Relaxed surfaces of In3Mo15Se19 (P21/m)

Miller indices refer to the conventional cell with roughly a = 9.9 Å, b = 19.7 Å, c = 10.0 Å, beta = 119.5°. A slab's termination, or an adsorbate's site, needn't be the most stable one. Unless it was free, the lattice is the bulk crystal's, which may come from another functional.

A (100) slab (6 In, 30 Mo and 38 Se atoms), relaxed in RPBE:
74
Lattice="10.091 0 0 0 19.8528 0 0 0 25.9655" pbc="T T F"
Se 6.435 14.89 7.43
Se 3.389 12.709 7.568
Se 3.389 17.07 7.568
Mo 5.649 12.677 8.698
Mo 5.649 17.102 8.698
Mo 4.187 14.89 8.779
Se 8.03 12.58 9.736
Se 8.03 17.199 9.736
Se 5.051 10.578 9.989
Mo 6.663 14.89 10.038
Se 5.051 19.201 9.989
In 5.873 2.325 10.177
In 5.873 7.602 10.177
Mo 3.524 12.637 10.184
Mo 3.524 17.142 10.184
Se 1.302 11.006 10.266
Se 2.062 14.89 10.296
Se 1.302 18.774 10.266
Se 8.555 0.961 10.376
Se 8.555 8.966 10.376
In 9.4 14.89 11.089
Mo 5.897 12.608 11.332
Mo 5.897 17.171 11.332
Mo 4.343 14.89 11.532
Mo 0.718 1.038 11.59
Mo 0.718 8.889 11.59
Mo 9.224 11.071 11.719
Mo 9.224 18.709 11.719
Se 3.018 1.056 12.736
Se 3.018 8.871 12.736
Se 6.666 14.89 12.657
Se 10.064 3.162 12.797
Se 10.064 6.764 12.797
Mo 1.537 11.02 12.925
Se 3.752 12.711 12.857
Se 3.752 17.068 12.857
Mo 1.537 18.759 12.925
Mo 8.554 1.094 13.04
Mo 8.554 8.833 13.04
Se 6.339 2.785 13.109
Se 6.339 7.142 13.109
Se 7.073 10.982 13.229
Se 0.027 13.089 13.168
Se 0.027 16.69 13.168
Se 7.073 18.797 13.229
Se 3.425 4.963 13.308
Mo 0.867 1.144 14.247
Mo 0.867 8.782 14.247
Mo 5.748 4.963 14.433
Mo 9.373 10.964 14.376
Mo 9.373 18.815 14.376
Mo 4.194 2.682 14.634
Mo 4.194 7.245 14.634
In 0.691 4.963 14.877
Se 1.536 10.887 15.59
Se 1.536 18.892 15.59
Se 8.789 1.079 15.7
Se 8.029 4.963 15.67
Se 8.789 8.847 15.7
Mo 6.567 2.711 15.782
Mo 6.567 7.215 15.782
In 4.218 12.251 15.789
In 4.218 17.528 15.789
Mo 3.428 4.963 15.927
Se 5.04 0.651 15.976
Se 5.04 9.275 15.976
Se 2.061 2.653 16.23
Se 2.061 7.273 16.23
Mo 5.904 4.963 17.186
Mo 4.442 2.751 17.267
Mo 4.442 7.176 17.267
Se 6.702 2.783 18.397
Se 6.702 7.143 18.397
Se 3.656 4.963 18.536

A (100) slab with S added as an adsorbate (6 In, 30 Mo, 1 S and 38 Se atoms), relaxed in RPBE with the first 39 atoms held:
75
Lattice="10.091 0 0 0 19.8528 0 0 0 25.9655" pbc="T T F"
Se 6.435 14.89 6.18
Se 3.389 12.709 6.318
Se 3.389 17.07 6.318
Mo 5.649 12.677 7.448
Mo 5.649 17.102 7.448
Mo 4.187 14.89 7.529
Se 8.03 12.58 8.486
Se 8.03 17.199 8.486
Se 5.051 10.578 8.739
Se 5.051 19.201 8.739
Mo 6.663 14.89 8.788
In 5.873 2.325 8.927
In 5.873 7.602 8.927
Mo 3.524 12.637 8.934
Mo 3.524 17.142 8.934
Se 1.302 11.006 9.016
Se 2.062 14.89 9.046
Se 1.302 18.774 9.016
Se 8.555 0.961 9.126
Se 8.555 8.966 9.126
In 9.4 14.89 9.839
Mo 5.897 12.608 10.082
Mo 5.897 17.171 10.082
Mo 0.718 1.038 10.34
Mo 0.718 8.889 10.34
Mo 4.343 14.89 10.282
Mo 9.224 11.071 10.469
Mo 9.224 18.709 10.469
Se 6.666 14.89 11.407
Se 3.018 1.056 11.486
Se 10.064 3.162 11.547
Se 10.064 6.764 11.547
Se 3.018 8.871 11.486
Se 3.752 12.711 11.607
Se 3.752 17.068 11.607
Mo 1.537 11.02 11.675
Mo 1.537 18.759 11.675
Se 0.027 13.089 11.918
Se 0.027 16.69 11.918
Mo 8.552 1.095 11.79
Mo 8.529 8.848 11.792
Se 6.332 2.79 11.865
Se 6.318 7.157 11.867
Se 7.066 11.007 11.938
Se 7.073 18.796 11.978
Se 3.416 4.972 12.068
Mo 0.866 1.145 12.996
Mo 0.907 8.824 13.015
Mo 9.372 18.816 13.127
Mo 5.741 4.968 13.195
Mo 9.321 11.034 13.316
Mo 4.182 2.686 13.383
Mo 4.188 7.251 13.398
In 0.686 4.963 13.62
Se 1.622 10.977 14.24
Se 8.84 8.63 14.327
Se 1.531 18.893 14.34
Se 8.786 1.083 14.448
Se 8.018 4.968 14.435
Mo 6.552 2.704 14.539
In 5.929 12.246 14.548
Mo 6.543 7.213 14.561
In 4.203 17.5 14.551
Se 5.027 0.647 14.714
Mo 3.412 4.968 14.686
Se 5.011 9.273 14.757
Se 2.05 2.651 14.977
Se 2.059 7.29 14.994
S 8.384 11.497 15.37
Mo 4.426 2.742 16.016
Mo 5.895 4.953 15.954
Mo 4.43 7.162 16.04
Se 6.683 2.768 17.154
Se 6.692 7.123 17.173
Se 3.643 4.948 17.295

A (100) slab with S added as an adsorbate (6 In, 30 Mo, 1 S and 38 Se atoms), relaxed in RPBE with the first 39 atoms held:
75
Lattice="10.091 0 0 0 19.8528 0 0 0 25.9655" pbc="T T F"
Se 6.435 14.89 6.18
Se 3.389 12.709 6.318
Se 3.389 17.07 6.318
Mo 5.649 12.677 7.448
Mo 5.649 17.102 7.448
Mo 4.187 14.89 7.529
Se 8.03 12.58 8.486
Se 8.03 17.199 8.486
Se 5.051 10.578 8.739
Se 5.051 19.201 8.739
Mo 6.663 14.89 8.788
In 5.873 2.325 8.927
In 5.873 7.602 8.927
Mo 3.524 12.637 8.934
Mo 3.524 17.142 8.934
Se 1.302 11.006 9.016
Se 2.062 14.89 9.046
Se 1.302 18.774 9.016
Se 8.555 0.961 9.126
Se 8.555 8.966 9.126
In 9.4 14.89 9.839
Mo 5.897 12.608 10.082
Mo 5.897 17.171 10.082
Mo 0.718 1.038 10.34
Mo 0.718 8.889 10.34
Mo 4.343 14.89 10.282
Mo 9.224 11.071 10.469
Mo 9.224 18.709 10.469
Se 6.666 14.89 11.407
Se 3.018 1.056 11.486
Se 10.064 3.162 11.547
Se 10.064 6.764 11.547
Se 3.018 8.871 11.486
Se 3.752 12.711 11.607
Se 3.752 17.068 11.607
Mo 1.537 11.02 11.675
Mo 1.537 18.759 11.675
Se 0.027 13.089 11.918
Se 0.027 16.69 11.918
Mo 8.553 1.095 11.79
Mo 8.548 8.851 11.763
Se 6.322 2.782 11.862
Se 6.292 7.15 11.864
Se 7.1 11.013 12.04
Se 7.074 18.795 11.976
Se 3.387 4.949 12.07
Mo 0.867 1.141 12.997
Mo 0.842 8.751 13.022
Mo 9.372 18.814 13.127
Mo 5.714 4.962 13.183
Mo 9.415 11.01 13.303
Mo 4.175 2.674 13.389
Mo 4.148 7.235 13.397
In 0.661 4.932 13.648
Se 1.803 10.77 14.179
Se 1.531 18.889 14.339
Se 8.785 1.083 14.446
Se 7.998 4.966 14.415
Se 8.716 8.773 14.371
Mo 6.551 2.707 14.534
Mo 6.512 7.217 14.535
In 4.203 17.492 14.554
Se 5.033 0.642 14.724
Mo 3.398 4.951 14.688
Se 4.965 9.277 14.752
Se 2.046 2.634 14.991
Se 2.015 7.251 15.004
In 6.683 12.235 15.004
S 9.326 12.204 15.301
Mo 5.878 4.955 15.94
Mo 4.429 2.736 16.022
Mo 4.409 7.166 16.032
Se 6.69 2.777 17.148
Se 6.669 7.137 17.155
Se 3.633 4.94 17.296

A (100) slab (6 In, 30 Mo and 38 Se atoms), relaxed in RPBE with the first 39 atoms held:
74
Lattice="10.091 0 0 0 19.8528 0 0 0 25.9655" pbc="T T F"
Se 6.435 14.89 6.18
Se 3.389 12.709 6.318
Se 3.389 17.07 6.318
Mo 5.649 12.677 7.448
Mo 5.649 17.102 7.448
Mo 4.187 14.89 7.529
Se 8.03 12.58 8.486
Se 8.03 17.199 8.486
Se 5.051 10.578 8.739
Se 5.051 19.201 8.739
Mo 6.663 14.89 8.788
In 5.873 2.325 8.927
In 5.873 7.602 8.927
Mo 3.524 12.637 8.934
Mo 3.524 17.142 8.934
Se 1.302 11.006 9.016
Se 2.062 14.89 9.046
Se 1.302 18.774 9.016
Se 8.555 0.961 9.126
Se 8.555 8.966 9.126
In 9.4 14.89 9.839
Mo 5.897 12.608 10.082
Mo 5.897 17.171 10.082
Mo 0.718 1.038 10.34
Mo 0.718 8.889 10.34
Mo 4.343 14.89 10.282
Mo 9.224 11.071 10.469
Mo 9.224 18.709 10.469
Se 6.666 14.89 11.407
Se 3.018 1.056 11.486
Se 10.064 3.162 11.547
Se 10.064 6.764 11.547
Se 3.018 8.871 11.486
Se 3.752 12.711 11.607
Se 3.752 17.068 11.607
Mo 1.537 11.02 11.675
Mo 1.537 18.759 11.675
Se 0.027 13.089 11.918
Se 0.027 16.69 11.918
Mo 8.553 1.094 11.79
Mo 8.554 8.825 11.797
Se 6.336 2.786 11.86
Se 6.335 7.138 11.864
Se 7.065 10.965 11.977
Se 7.072 18.798 11.977
Se 3.418 4.961 12.064
Mo 0.866 1.144 12.996
Mo 0.872 8.788 13.001
Mo 9.397 10.96 13.136
Mo 9.371 18.814 13.126
Mo 5.743 4.962 13.189
Mo 4.191 2.679 13.386
Mo 4.187 7.24 13.39
In 0.685 4.964 13.634
In 5.206 12.275 14.195
Se 1.583 10.904 14.288
Se 1.533 18.891 14.34
Se 8.788 1.078 14.45
Se 8.023 4.964 14.427
Mo 6.564 2.709 14.535
Mo 6.555 7.219 14.54
Se 8.788 8.845 14.453
In 4.214 17.526 14.539
Se 5.038 0.648 14.726
Mo 3.422 4.959 14.681
Se 5.013 9.269 14.742
Se 2.058 2.648 14.982
Se 2.054 7.274 14.986
Mo 5.897 4.96 15.94
Mo 4.439 2.745 16.02
Mo 4.431 7.166 16.029
Se 6.699 2.779 17.15
Se 6.692 7.141 17.156
Se 3.647 4.955 17.291
